Relaxed structures: CuPd(110) on CaCO3(10−14) (calcite structure)

The metal film is strained to fit the substrate, and the learned potential PET-MAD placed it. DFT then relaxed the substrate's upper half and the film's two nearest planes, with the rest of the film rigid.

The substrate's slab alone (18 C, 18 Ca and 54 O atoms), relaxed in r2SCAN+rVV10:
90
Lattice="-6.8274 -4.2417 0 7.9059 -12.7252 0 0 0 27.1064" pbc="T T F"
O 2.256 -12.354 5.501
O 6.512 -11.592 5.5
O -0.38 -8.112 5.501
O 3.876 -7.35 5.5
O -3.015 -3.87 5.501
O 1.241 -3.108 5.5
O 3.892 -13.764 6.095
O -0.853 -13.742 6.097
O -3.488 -9.5 6.097
O 1.256 -9.523 6.095
O -6.123 -5.259 6.097
O -1.379 -5.281 6.095
C -0.093 -14.79 6.181
C 3.29 -12.618 6.18
C -2.728 -10.549 6.181
C 0.655 -8.376 6.18
C -5.363 -6.307 6.181
C -1.981 -4.134 6.18
Ca 6.255 -13.734 6.256
Ca 0.221 -11.637 6.257
Ca 3.62 -9.492 6.256
Ca -2.414 -7.395 6.257
Ca 0.985 -5.25 6.256
Ca -5.049 -3.153 6.257
O 0.937 -14.739 6.98
O 3.794 -11.718 6.979
O -1.699 -10.497 6.98
O 1.159 -7.477 6.979
O -4.334 -6.256 6.98
O -1.476 -3.235 6.979
O 6.261 -12.989 8.45
O 3.626 -8.748 8.45
O 0.991 -4.506 8.45
O 0.89 -11.963 8.451
O -1.745 -7.721 8.451
O -4.381 -3.479 8.451
Ca 0.839 -14.176 9.227
O 3.185 -14.144 9.227
Ca 4.253 -12.055 9.227
C 1.229 -10.995 9.227
O 5.321 -9.966 9.227
Ca -1.796 -9.934 9.227
O 0.55 -9.902 9.227
C 4.642 -8.874 9.227
Ca 1.618 -7.813 9.227
C -1.407 -6.753 9.227
Ca -4.431 -5.693 9.227
O -2.085 -5.661 9.227
O 2.686 -5.724 9.227
C 2.007 -4.632 9.227
Ca -1.018 -3.572 9.227
C -4.042 -2.511 9.227
O 0.05 -1.483 9.227
C -0.628 -0.39 9.227
O 0.796 -16.387 9.997
O -1.862 -12.146 10.004
O 2.247 -11.103 10.005
O -4.467 -7.913 10.007
O -0.394 -6.892 10.003
O -3.019 -2.632 9.997
O 4.852 -12.402 11.437
O -4.482 -5.018 11.437
O 0.745 -13.471 11.469
O -1.925 -9.735 11.535
O 1.745 -8.02 11.533
O -0.436 -3.967 11.472
C 1.812 -13.49 12.221
Ca -1.216 -12.403 12.187
C 5.289 -11.464 12.228
Ca 2.299 -10.271 12.222
Ca -3.697 -8.235 12.222
Ca -0.337 -6.2 12.188
C -3.45 -5.029 12.233
Ca -6.439 -4 12.187
C 0.025 -3.006 12.226
Ca -3.025 -1.88 12.187
O 2.505 -14.589 12.275
O 4.652 -10.334 12.253
O -2.708 -6.094 12.265
O -0.649 -1.895 12.284
C -0.967 -9.423 12.37
C 2.445 -7.299 12.37
O -0.057 -10.307 12.598
O 2.053 -6.09 12.595
O 2.152 -12.464 12.879
O -1.015 -8.291 12.946
O 1.096 -3.163 12.882
O 6.301 -11.67 12.958
O 3.437 -7.842 12.952
O -3.2 -4.023 12.961

The substrate's slab alone (18 C, 18 Ca and 54 O atoms), relaxed in r2SCAN+rVV10:
90
Lattice="-6.8274 -4.2417 0 7.9059 -12.7252 0 0 0 27.1064" pbc="T T F"
O 2.256 -12.354 5.501
O 6.512 -11.592 5.5
O -0.38 -8.112 5.501
O 3.876 -7.35 5.5
O -3.015 -3.87 5.501
O 1.241 -3.108 5.5
O 3.892 -13.764 6.095
O -0.853 -13.742 6.097
O -3.488 -9.5 6.097
O 1.256 -9.523 6.095
O -6.123 -5.259 6.097
O -1.379 -5.281 6.095
C -0.093 -14.79 6.181
C 3.29 -12.618 6.18
C -2.728 -10.549 6.181
C 0.655 -8.376 6.18
C -5.363 -6.307 6.181
C -1.981 -4.134 6.18
Ca 6.255 -13.734 6.256
Ca 0.221 -11.637 6.257
Ca 3.62 -9.492 6.256
Ca -2.414 -7.395 6.257
Ca 0.985 -5.25 6.256
Ca -5.049 -3.153 6.257
O 0.937 -14.739 6.98
O 3.794 -11.718 6.979
O -1.699 -10.497 6.98
O 1.159 -7.477 6.979
O -4.334 -6.256 6.98
O -1.476 -3.235 6.979
O 6.261 -12.989 8.45
O 3.626 -8.748 8.45
O 0.991 -4.506 8.45
O 0.89 -11.963 8.451
O -1.745 -7.721 8.451
O -4.381 -3.479 8.451
Ca 0.839 -14.176 9.227
O 3.185 -14.144 9.227
Ca 4.253 -12.055 9.227
C 1.229 -10.995 9.227
O 5.321 -9.966 9.227
Ca -1.796 -9.934 9.227
O 0.55 -9.902 9.227
C 4.642 -8.874 9.227
Ca 1.618 -7.813 9.227
C -1.407 -6.753 9.227
Ca -4.431 -5.693 9.227
O -2.085 -5.661 9.227
O 2.686 -5.724 9.227
C 2.007 -4.632 9.227
Ca -1.018 -3.572 9.227
C -4.042 -2.511 9.227
O 0.05 -1.483 9.227
C -0.628 -0.39 9.227
O 0.788 -16.39 10.005
O -1.847 -12.148 10.005
O 2.246 -11.12 10.004
O -4.482 -7.907 10.005
O -0.389 -6.879 10.004
O -3.024 -2.637 10.004
O 0.751 -13.609 11.474
O 4.73 -12.402 11.468
O -1.884 -9.367 11.474
O 2.095 -8.16 11.468
O -4.519 -5.125 11.474
O -0.54 -3.918 11.468
Ca 1.455 -16.726 12.196
Ca -1.18 -12.484 12.196
Ca 2.253 -10.385 12.198
Ca -3.816 -8.242 12.196
Ca -0.382 -6.143 12.198
Ca -3.017 -1.901 12.198
C 1.782 -13.569 12.272
C 5.223 -11.503 12.274
C -0.853 -9.327 12.272
C 2.587 -7.261 12.274
C -3.489 -5.085 12.272
C -0.048 -3.02 12.274
O 2.534 -14.625 12.351
O -0.101 -10.383 12.351
O 4.616 -10.357 12.354
O -2.736 -6.141 12.351
O 1.981 -6.115 12.354
O -0.654 -1.874 12.354
O 2.018 -12.53 12.955
O 6.25 -11.765 12.965
O -0.617 -8.289 12.955
O 3.614 -7.523 12.965
O -3.252 -4.047 12.955
O 0.979 -3.281 12.965

The strained film alone (40 Cu and 40 Pd atoms), relaxed in r2SCAN+rVV10:
80
Lattice="-6.8274 -4.2417 0 7.9059 -12.7252 0 0 0 27.1064" pbc="T T F"
Cu 1.564 -14.95 15.226
Cu 4.978 -12.829 15.226
Pd 2.48 -12.617 15.199
Cu -0.017 -12.405 15.226
Pd 5.894 -10.496 15.199
Cu 3.397 -10.284 15.226
Pd 0.899 -10.072 15.199
Cu -1.598 -9.86 15.226
Pd 4.313 -7.951 15.199
Cu 1.815 -7.739 15.226
Pd -0.682 -7.527 15.199
Cu -3.18 -7.315 15.226
Pd 2.732 -5.406 15.199
Cu 0.234 -5.194 15.226
Pd -2.263 -4.982 15.199
Cu -4.761 -4.77 15.226
Pd 1.151 -2.861 15.199
Cu -1.347 -2.649 15.226
Pd -3.844 -2.437 15.199
Pd -0.431 -0.316 15.199
Cu 3.273 -13.889 17.29
Pd 0.775 -13.677 17.311
Cu 6.686 -11.768 17.29
Pd 4.189 -11.556 17.311
Cu 1.691 -11.344 17.29
Pd -0.806 -11.132 17.311
Cu 5.105 -9.223 17.29
Pd 2.608 -9.011 17.311
Cu 0.11 -8.799 17.29
Pd -2.387 -8.587 17.311
Cu 3.524 -6.678 17.29
Pd 1.026 -6.466 17.311
Cu -1.471 -6.254 17.29
Pd -3.968 -6.042 17.311
Cu 1.943 -4.133 17.29
Pd -0.555 -3.921 17.311
Cu -3.052 -3.709 17.29
Pd -5.55 -3.497 17.311
Cu 0.362 -1.588 17.29
Pd -2.136 -1.376 17.311
Cu 1.567 -14.948 19.414
Cu 4.981 -12.827 19.414
Pd 2.483 -12.615 19.414
Cu -0.014 -12.403 19.414
Pd 5.897 -10.494 19.414
Cu 3.399 -10.282 19.414
Pd 0.902 -10.07 19.414
Cu -1.596 -9.858 19.414
Pd 4.316 -7.949 19.414
Cu 1.818 -7.737 19.414
Pd -0.679 -7.525 19.414
Cu -3.177 -7.313 19.414
Pd 2.734 -5.404 19.414
Cu 0.237 -5.192 19.414
Pd -2.26 -4.98 19.414
Cu -4.758 -4.768 19.414
Pd 1.153 -2.859 19.414
Cu -1.344 -2.647 19.414
Pd -3.842 -2.435 19.414
Pd -0.428 -0.314 19.414
Cu 3.274 -13.888 21.511
Pd 0.776 -13.676 21.511
Cu 6.687 -11.767 21.511
Pd 4.19 -11.555 21.511
Cu 1.692 -11.343 21.511
Pd -0.805 -11.131 21.511
Cu 5.106 -9.222 21.511
Pd 2.609 -9.01 21.511
Cu 0.111 -8.798 21.511
Pd -2.386 -8.586 21.511
Cu 3.525 -6.677 21.511
Pd 1.028 -6.465 21.511
Cu -1.47 -6.253 21.511
Pd -3.967 -6.04 21.511
Cu 1.944 -4.132 21.511
Pd -0.554 -3.92 21.511
Cu -3.051 -3.708 21.511
Pd -5.548 -3.496 21.511
Cu 0.363 -1.587 21.511
Pd -2.135 -1.375 21.511
